Relaxed surfaces of Sr3CuAu2 (Cmcm)

Miller indices refer to the conventional cell with roughly a = 4.3 Å, b = 11.4 Å, c = 13.7 Å. A slab's termination, or an adsorbate's site, needn't be the most stable one. Unless it was free, the lattice is the bulk crystal's, which may come from another functional.

A (116) slab (36 Au, 18 Cu and 54 Sr atoms), relaxed in r2SCAN+rVV10:
108
Lattice="6.1114 0 0 3.2103 28.0312 0 0 0 36.9323" pbc="T T F"
Au 3.435 26.613 8.019
Sr 6.507 25.51 8.253
Sr 1.646 1.186 8.793
Cu 4.77 0.085 9.471
Au 1.661 4.202 9.888
Au 7.875 23.121 9.877
Sr 4.879 21.936 10.163
Sr 4.688 3.325 10.294
Sr 3.007 6.994 10.724
Sr 3.319 25.641 10.876
Cu 6.403 24.595 11.391
Au 6.119 6.01 11.45
Au 6.184 0.776 11.579
Au 6.259 19.548 11.812
Cu 2.983 10.113 11.863
Sr 3.271 18.318 12.086
Sr 6.075 9.159 12.172
Sr 6.366 27.788 12.222
Sr 4.539 12.855 12.652
Sr 1.504 3.434 12.848
Sr 7.822 22.064 12.795
Au 1.521 11.735 13.254
Cu 4.799 21.036 13.329
Au 4.607 2.451 13.436
Cu 1.405 6.677 13.564
Au 7.787 25.207 13.594
Au 4.557 15.903 13.778
Sr 4.561 5.596 14.177
Sr 7.667 14.891 14.186
Sr 4.777 24.207 14.224
Sr 6.198 18.534 14.746
Sr 3.016 9.267 14.76
Sr 9.265 27.903 14.771
Au 6.122 8.196 15.22
Cu 3.228 17.512 15.315
Au 6.241 26.922 15.428
Au 6.21 21.652 15.545
Cu 5.937 3.08 15.633
Au 3.1 12.455 15.619
Sr 6.181 11.363 16.116
Sr 3.014 2.009 16.222
Sr 3.194 20.663 16.19
Sr 1.459 5.708 16.757
Sr 4.634 15.01 16.764
Sr 7.698 24.354 16.755
Au 4.55 4.628 17.256
Cu 1.718 13.964 17.323
Au 4.69 23.371 17.4
Au 4.642 18.119 17.528
Cu 7.611 27.545 17.616
Au 1.53 8.883 17.659
Sr 4.634 7.795 18.153
Sr 7.738 17.15 18.2
Sr 4.674 26.49 18.219
Sr 3.094 11.479 18.713
Sr 6.141 20.819 18.733
Sr 6.035 2.143 18.779
Au 3.028 1.055 19.274
Cu 6.268 10.424 19.316
Au 3.126 19.85 19.404
Au 3.078 14.598 19.533
Cu 6.05 24.005 19.61
Au 6.119 5.31 19.676
Sr 3.099 4.23 20.176
Sr 6.181 13.615 20.177
Sr 3.135 22.959 20.168
Sr 1.544 7.929 20.711
Sr 4.574 17.306 20.743
Sr 7.698 26.607 20.816
Cu 4.732 6.858 21.3
Au 4.668 25.515 21.313
Au 7.67 16.318 21.387
Au 1.527 11.047 21.505
Cu 4.54 20.457 21.618
Au 4.547 1.742 21.712
Sr 1.542 0.671 22.173
Sr 4.615 10.066 22.161
Sr 7.682 19.435 22.187
Sr 2.991 13.762 22.708
Sr 6.213 23.078 22.746
Sr 6.108 4.342 22.755
Au 3.211 22.066 23.154
Au 6.093 12.762 23.339
Cu 3.153 3.261 23.368
Au 6.062 7.487 23.497
Cu 2.969 16.933 23.603
Au 6.247 26.234 23.679
Sr 3.053 6.504 24.085
Sr 6.057 15.905 24.137
Sr 3.229 25.114 24.281
Sr 1.402 10.182 24.711
Sr 4.594 0.779 24.76
Sr 4.497 19.651 24.846
Au 7.62 18.421 25.12
Cu 4.785 27.856 25.069
Au 4.485 9.162 25.353
Au 4.55 3.928 25.482
Cu 7.477 13.374 25.541
Sr 4.449 12.329 26.056
Sr 1.551 2.944 26.208
Sr 5.981 6.613 26.638
Sr 2.889 16.033 26.769
Au 2.897 5.736 27.044
Au 6.004 14.848 27.055
Cu 5.899 9.853 27.461
Sr 2.912 8.752 28.139
Sr 7.372 12.459 28.679
Au 4.333 11.356 28.913
